Relaxed structures: R-3m GeSb2Te4(0001) on I4/mcm TlInTe2(100)

4 cells of GeSb2Te4(0001) on 1 of TlInTe2(100), with [10-10] along [001]; the film is strained by +0.2% and −2.0% in the plane and +1.1% along its normal. The learned potential PET-MAD placed the film on the substrate, for up to three pairs of terminations. DFT then relaxed up to 6 Å on each side of the interface, with the rest of the substrate held and the rest of the film rigid, and the same atoms of each slab alone.

The strained slab of R-3m GeSb2Te4(0001) alone (8 Ge, 16 Sb and 32 Te atoms), relaxed in r2SCAN+rVV10:
56
Lattice="7.2302 0 0 0 8.5344 0 0 0 38.4" pbc="T T F"
Te 5.016 1.019 6.826
Te 1.401 3.152 6.826
Te 5.016 5.286 6.826
Te 1.401 7.42 6.826
Sb 2.594 1.02 8.542
Sb 6.209 3.153 8.542
Sb 2.594 5.287 8.542
Sb 6.209 7.42 8.542
Te 0.151 1.019 10.554
Te 3.766 3.152 10.554
Te 0.151 5.286 10.554
Te 3.766 7.42 10.554
Ge 4.944 1.02 12.252
Ge 1.329 3.153 12.252
Ge 4.944 5.287 12.252
Ge 1.329 7.421 12.252
Te 2.531 1.019 13.957
Te 6.146 3.152 13.957
Te 2.531 5.286 13.957
Te 6.146 7.42 13.957
Sb 0.113 1.02 15.985
Sb 3.728 3.154 15.985
Sb 0.113 5.287 15.985
Sb 3.728 7.421 15.985
Te 4.924 1.019 17.702
Te 1.309 3.152 17.702
Te 4.924 5.286 17.702
Te 1.309 7.42 17.702
Te 2.562 1.017 20.7
Te 6.177 3.151 20.7
Te 2.562 5.284 20.7
Te 6.177 7.418 20.7
Sb 0.138 1.022 22.417
Sb 3.753 3.156 22.417
Sb 0.138 5.29 22.417
Sb 3.753 7.423 22.417
Te 4.954 1.018 24.445
Te 1.339 3.151 24.445
Te 4.954 5.285 24.445
Te 1.339 7.418 24.445
Ge 2.534 1.02 26.149
Ge 6.149 3.153 26.149
Ge 2.534 5.287 26.149
Ge 6.149 7.421 26.149
Te 0.103 1.02 27.818
Te 3.718 3.153 27.818
Te 0.103 5.287 27.818
Te 3.718 7.42 27.818
Sb 4.909 1.022 29.846
Sb 1.294 3.155 29.846
Sb 4.909 5.289 29.846
Sb 1.294 7.423 29.846
Te 2.478 1.016 31.559
Te 6.093 3.15 31.559
Te 2.478 5.284 31.559
Te 6.093 7.417 31.559
